Relaxed crystal structures

Na2CaSi4 (R-3m), relaxed in r2SCAN+rVV10:
{"group": "R-3m", "cell": {"a": 3.844, "c": 39.651}, "sites": [["Na", "6c", 0, 0, 0.1244], ["Ca", "3a", 0, 0, 0], ["Si", "6c", 0, 0, 0.2596], ["Si", "6c", 0, 0, 0.3856]]}

Na4Ca2N (P-3m1), relaxed in r2SCAN+rVV10:
{"group": "P-3m1", "cell": {"a": 3.621, "c": 18.844}, "sites": [["N", "1a", 0, 0, 0], ["Ca", "2d", "1/3", "2/3", 0.0657], ["Na", "2c", 0, 0, 0.2481], ["Na", "2d", "2/3", "1/3", 0.4158]]}

NaCa2N (P-3m1), relaxed in r2SCAN+rVV10:
{"group": "P-3m1", "cell": {"a": 3.595, "c": 9.52}, "sites": [["N", "1a", 0, 0, 0], ["Ca", "2d", "1/3", "2/3", 0.1306], ["Na", "1b", 0, 0, 0.5]]}

Na5Ca2N (R-3m), relaxed in r2SCAN+rVV10:
{"group": "R-3m", "cell": {"a": 3.633, "c": 65.427}, "sites": [["N", "3a", 0, 0, 0], ["Ca", "6c", 0, 0, 0.3522], ["Na", "6c", 0, 0, 0.0713], ["Na", "6c", 0, 0, 0.2144], ["Na", "3b", 0, 0, 0.5]]}

Na4Ca2H (P-3m1), relaxed in r2SCAN+rVV10:
{"group": "P-3m1", "cell": {"a": 3.76, "c": 18.556}, "sites": [["H", "1a", 0, 0, 0], ["Ca", "2d", "1/3", "2/3", 0.0784], ["Na", "2c", 0, 0, 0.2514], ["Na", "2d", "2/3", "1/3", 0.4166]]}

CaAu2Si2 (I4/mmm), relaxed in r2SCAN+rVV10:
{"group": "I4/mmm", "cell": {"a": 4.318, "c": 10.005}, "sites": [["Ca", "2a", 0, 0, 0], ["Au", "4d", 0, 0.5, 0.25], ["Si", "4e", 0, 0, 0.3848]]}

Na5Ca2N (R-3m), relaxed in r2SCAN+rVV10:
{"group": "R-3m", "cell": {"a": 3.633, "c": 130.676}, "sites": [["Ca", "6c", 0, 0, 0.3186], ["N", "6c", 0, 0, 0.3577], ["Ca", "6c", 0, 0, 0.0336], ["Na", "6c", 0, 0, 0.3933], ["Na", "6c", 0, 0, 0.2494], ["Na", "6c", 0, 0, 0.1076], ["Na", "6c", 0, 0, 0.4647], ["Na", "6c", 0, 0, 0.1785]]}

Na5Ca2N (P-3m1), relaxed in r2SCAN+rVV10:
{"group": "P-3m1", "cell": {"a": 3.63, "c": 21.875}, "sites": [["N", "1a", 0, 0, 0], ["Ca", "2d", "1/3", "2/3", 0.0565], ["Na", "2c", 0, 0, 0.2134], ["Na", "2d", "2/3", "1/3", 0.3578], ["Na", "1b", 0, 0, 0.5]]}
